Relaxed structures: I4/mmm Li2CN2(101) on P63/mmc InSe(0001)

5 cells of Li2CN2(101) on 6 of InSe(0001), with [1-3-1] along [1-100]; the film is strained by +2.8% and −4.7% in the plane and +2.3% along its normal. The learned potential PET-MAD placed the film on the substrate, for up to three pairs of terminations. DFT then relaxed up to 6 Å on each side of the interface, with the rest of the substrate held and the rest of the film rigid, and the same atoms of each slab alone.

The interface (30 C, 36 In, 60 Li, 60 N and 36 Se atoms), relaxed in r2SCAN+rVV10:
222
Lattice="0 6.9726 0 -12.0769 0 0 0 0 57.6" pbc="T T F"
Se -12.07 2.33 7.075
Se -8.045 2.33 7.075
Se -4.019 2.33 7.075
Se -10.058 5.816 7.075
Se -6.032 5.816 7.075
Se -2.006 5.816 7.075
In -10.058 1.17 8.344
In -6.033 1.17 8.344
In -2.007 1.17 8.344
In -12.071 4.656 8.344
In -8.045 4.656 8.344
In -4.02 4.656 8.344
In -10.064 1.162 11.142
In -6.038 1.162 11.142
In -2.013 1.162 11.142
In -8.051 4.648 11.142
In -4.026 4.648 11.142
In 0 4.648 11.142
Se -8.051 2.324 12.41
Se -4.026 2.324 12.41
Se 0 2.324 12.41
Se -10.064 5.81 12.41
Se -6.038 5.81 12.41
Se -2.013 5.81 12.41
Se -10.064 1.162 15.539
Se -6.038 1.162 15.539
Se -2.013 1.162 15.539
Se -8.051 4.648 15.539
Se -4.026 4.648 15.539
Se 0 4.648 15.539
In -8.051 2.324 16.806
In -4.026 2.324 16.806
In 0 2.324 16.806
In -10.064 5.81 16.806
In -6.038 5.81 16.806
In -2.013 5.81 16.806
In -8.051 2.324 19.598
In -4.026 2.324 19.598
In 0 2.324 19.598
In -10.064 5.81 19.598
In -6.038 5.81 19.598
In -2.013 5.81 19.598
Se -10.064 1.162 20.865
Se -6.038 1.162 20.865
Se -2.013 1.162 20.865
Se -8.051 4.648 20.865
Se -4.026 4.648 20.865
Se 0 4.648 20.865
Se -8.051 2.324 23.994
Se -4.026 2.324 23.994
Se 0 2.324 23.994
Se -10.064 5.81 23.994
Se -6.038 5.81 23.994
Se -2.013 5.81 23.994
In -10.067 1.163 25.243
In -8.054 4.651 25.244
In -6.038 1.164 25.258
In -2.011 1.16 25.275
In -4.023 4.647 25.273
In -0.001 4.647 25.259
In -10.069 1.172 28.009
In -12.07 4.644 28.041
In -8.047 4.673 28.016
In -6.015 1.187 28.05
In -1.988 1.158 28.079
In -3.992 4.659 28.082
Se -12.049 2.326 29.321
Se -8.063 2.344 29.255
Se -4.012 2.32 29.348
Se -10.059 5.828 29.272
Se -6.046 5.821 29.292
Se -1.98 5.801 29.358
Li -3.434 0.944 31.971
Li -8.211 2.315 31.988
Li -1.004 3.691 31.991
Li -5.817 5.131 31.977
Li -10.633 6.471 31.993
N -6.467 3.254 32.239
N -4.067 6.036 32.243
N -8.898 0.439 32.255
N -1.683 1.816 32.257
N -11.343 4.596 32.26
C -0.742 1.189 32.725
C -5.553 2.613 32.739
C -10.396 3.979 32.73
C -3.148 5.392 32.73
C -7.966 6.786 32.741
N -11.869 0.564 33.198
N -4.632 1.969 33.243
N -9.441 3.365 33.208
N -2.221 4.746 33.22
N -7.028 6.158 33.234
Li -5.225 0.041 33.585
Li -10.064 1.435 33.559
Li -2.826 2.82 33.584
Li -7.637 4.229 33.568
Li -0.414 5.61 33.566
Li -11.716 0.44 35.251
Li -4.471 1.834 35.272
Li -9.299 3.232 35.254
Li -2.056 4.622 35.262
Li -6.883 6.02 35.266
N -9.879 1.274 35.59
N -2.632 2.666 35.607
N -7.463 4.062 35.599
N -0.218 5.457 35.594
N -5.046 6.851 35.61
C -8.96 0.654 36.118
C -1.71 2.045 36.126
C -6.543 3.442 36.125
C -11.374 4.837 36.119
C -4.125 6.229 36.13
N -8.042 0.035 36.649
N -0.788 1.424 36.648
N -10.455 4.217 36.647
N -5.624 2.823 36.653
N -3.203 5.608 36.652
Li -6.19 0.851 36.983
Li -11.02 2.246 36.983
Li -3.774 3.64 36.983
Li -8.605 5.035 36.983
Li -1.359 6.429 36.983
Li -0.673 1.295 38.683
Li -5.504 2.689 38.683
Li -10.334 4.084 38.683
Li -3.088 5.478 38.683
Li -7.919 6.873 38.683
N -6.048 0.774 39.018
N -10.879 2.168 39.018
N -3.633 3.563 39.018
N -8.463 4.957 39.018
N -1.217 6.352 39.018
C -5.177 0.089 39.549
C -10.008 1.484 39.549
C -2.761 2.878 39.549
C -7.592 4.273 39.549
C -0.346 5.667 39.549
N -9.138 0.8 40.081
N -1.891 2.195 40.081
N -6.722 3.589 40.081
N -11.553 4.984 40.081
N -4.307 6.378 40.081
Li -2.43 0.282 40.416
Li -7.261 1.676 40.416
Li -0.015 3.071 40.416
Li -4.846 4.465 40.416
Li -9.677 5.86 40.416
Li -8.991 0.725 42.116
Li -1.744 2.119 42.116
Li -6.575 3.514 42.116
Li -11.406 4.908 42.116
Li -4.16 6.303 42.116
N -2.289 0.204 42.451
N -7.119 1.598 42.451
N -11.95 2.993 42.451
N -4.704 4.388 42.451
N -9.535 5.782 42.451
C -6.248 0.914 42.982
C -11.079 2.309 42.982
C -3.833 3.703 42.982
C -8.664 5.098 42.982
C -1.417 6.492 42.982
N -5.378 0.23 43.514
N -10.209 1.625 43.514
N -2.963 3.019 43.514
N -7.794 4.414 43.514
N -0.547 5.808 43.514
Li -3.502 1.107 43.85
Li -8.332 2.501 43.85
Li -1.086 3.895 43.85
Li -5.917 5.29 43.85
Li -10.748 6.685 43.85
Li -5.231 0.155 45.549
Li -10.062 1.55 45.549
Li -2.816 2.944 45.549
Li -7.647 4.339 45.549
Li -0.4 5.733 45.549
N -3.36 1.029 45.885
N -8.191 2.423 45.885
N -0.945 3.818 45.885
N -5.776 5.212 45.885
N -10.606 6.607 45.885
C -2.452 0.388 46.4
C -7.283 1.782 46.4
C -0.037 3.177 46.4
C -4.867 4.571 46.4
C -9.698 5.966 46.4
N -6.373 1.145 46.915
N -11.204 2.54 46.915
N -3.958 3.934 46.915
N -8.788 5.329 46.915
N -1.542 6.723 46.915
Li -11.783 0.592 47.264
Li -4.537 1.986 47.264
Li -9.368 3.381 47.264
Li -2.122 4.775 47.264
Li -6.953 6.17 47.264
Li -6.223 1.017 48.948
Li -11.054 2.411 48.948
Li -3.808 3.806 48.948
Li -8.639 5.2 48.948
Li -1.393 6.595 48.948
N -11.663 0.485 49.304
N -4.417 1.879 49.304
N -9.247 3.274 49.304
N -2.001 4.668 49.304
N -6.832 6.063 49.304
C -3.484 1.246 49.8
C -8.315 2.641 49.8
C -1.069 4.035 49.8
C -5.9 5.43 49.8
C -10.73 6.824 49.8
N -2.561 0.62 50.295
N -7.391 2.014 50.295
N -0.145 3.409 50.295
N -4.976 4.803 50.295
N -9.807 6.198 50.295
Li -8.066 0.144 50.535
Li -0.82 1.538 50.535
Li -5.65 2.933 50.535
Li -10.481 4.327 50.535
Li -3.235 5.722 50.535

The strained slab of I4/mmm Li2CN2(101) alone (30 C, 60 Li and 60 N atoms), relaxed in r2SCAN+rVV10:
150
Lattice="0 6.9726 0 -12.0769 0 0 0 0 32" pbc="T T F"
Li -3.391 0.912 6.732
Li -8.222 2.306 6.732
Li -0.976 3.7 6.732
Li -5.807 5.095 6.732
Li -10.637 6.49 6.732
N -8.898 0.437 6.971
N -1.651 1.831 6.971
N -6.482 3.226 6.971
N -11.313 4.62 6.971
N -4.067 6.015 6.971
C -0.723 1.199 7.458
C -5.554 2.594 7.457
C -10.385 3.988 7.458
C -3.139 5.383 7.458
C -7.969 6.777 7.458
N -11.865 0.567 7.951
N -4.619 1.962 7.951
N -9.45 3.356 7.951
N -2.204 4.751 7.952
N -7.034 6.145 7.951
Li -5.228 0.033 8.313
Li -10.058 1.427 8.313
Li -2.812 2.822 8.313
Li -7.643 4.216 8.313
Li -0.397 5.611 8.313
Li -11.738 0.456 10
Li -4.492 1.85 10
Li -9.323 3.245 10
Li -2.077 4.639 10
Li -6.907 6.034 10
N -9.906 1.293 10.34
N -2.66 2.687 10.34
N -7.491 4.082 10.34
N -0.245 5.476 10.34
N -5.076 6.871 10.34
C -8.985 0.671 10.86
C -1.739 2.065 10.86
C -6.57 3.46 10.86
C -11.401 4.854 10.86
C -4.154 6.249 10.86
N -8.065 0.049 11.381
N -0.819 1.443 11.381
N -5.649 2.838 11.381
N -10.48 4.232 11.381
N -3.234 5.627 11.381
Li -6.226 0.875 11.718
Li -11.057 2.27 11.718
Li -3.811 3.664 11.718
Li -8.641 5.059 11.718
Li -1.395 6.453 11.718
Li -0.709 1.318 13.418
Li -5.54 2.713 13.418
Li -10.371 4.107 13.418
Li -3.125 5.502 13.418
Li -7.955 6.896 13.418
N -6.084 0.797 13.753
N -10.915 2.192 13.753
N -3.669 3.587 13.753
N -8.5 4.981 13.753
N -1.254 6.376 13.753
C -5.213 0.113 14.284
C -10.044 1.508 14.284
C -2.798 2.902 14.284
C -7.628 4.297 14.284
C -0.382 5.691 14.284
N -9.174 0.824 14.816
N -1.928 2.218 14.816
N -6.758 3.613 14.816
N -11.589 5.007 14.816
N -4.343 6.402 14.816
Li -2.467 0.305 15.151
Li -7.297 1.7 15.151
Li -0.051 3.094 15.151
Li -4.882 4.489 15.151
Li -9.713 5.883 15.151
Li -9.027 0.749 16.851
Li -1.781 2.143 16.851
Li -6.611 3.538 16.851
Li -11.442 4.932 16.851
Li -4.196 6.327 16.851
N -2.325 0.228 17.186
N -7.156 1.622 17.186
N -11.986 3.017 17.186
N -4.74 4.411 17.186
N -9.571 5.806 17.186
C -6.285 0.938 17.717
C -11.115 2.332 17.717
C -3.869 3.727 17.717
C -8.7 5.121 17.717
C -1.454 6.516 17.717
N -5.415 0.254 18.249
N -10.245 1.649 18.249
N -2.999 3.043 18.249
N -7.83 4.438 18.249
N -0.584 5.832 18.249
Li -3.538 1.13 18.585
Li -8.369 2.525 18.585
Li -1.123 3.919 18.585
Li -5.954 5.314 18.585
Li -10.784 6.708 18.585
Li -5.268 0.179 20.284
Li -10.098 1.573 20.284
Li -2.852 2.968 20.284
Li -7.683 4.362 20.284
Li -0.437 5.757 20.284
N -3.396 1.053 20.619
N -8.227 2.447 20.619
N -0.981 3.842 20.619
N -5.812 5.236 20.619
N -10.643 6.631 20.619
C -2.488 0.411 21.135
C -7.319 1.806 21.135
C -0.073 3.2 21.135
C -4.904 4.595 21.135
C -9.735 5.989 21.135
N -6.409 1.169 21.65
N -11.24 2.564 21.65
N -3.994 3.958 21.65
N -8.825 5.353 21.65
N -1.578 6.747 21.65
Li -11.82 0.615 21.999
Li -4.574 2.01 21.999
Li -9.404 3.404 21.999
Li -2.158 4.799 21.999
Li -6.989 6.194 21.999
Li -6.26 1.04 23.683
Li -11.09 2.435 23.683
Li -3.844 3.829 23.683
Li -8.675 5.224 23.683
Li -1.429 6.618 23.683
N -11.699 0.509 24.039
N -4.453 1.903 24.039
N -9.284 3.298 24.039
N -2.037 4.692 24.039
N -6.868 6.087 24.039
C -3.521 1.27 24.535
C -8.351 2.665 24.535
C -1.105 4.059 24.535
C -5.936 5.454 24.535
C -10.767 6.848 24.535
N -2.597 0.643 25.03
N -7.428 2.038 25.03
N -0.181 3.432 25.03
N -5.012 4.827 25.03
N -9.843 6.221 25.03
Li -8.102 0.168 25.269
Li -0.856 1.562 25.269
Li -5.687 2.957 25.269
Li -10.517 4.351 25.269
Li -3.271 5.746 25.269
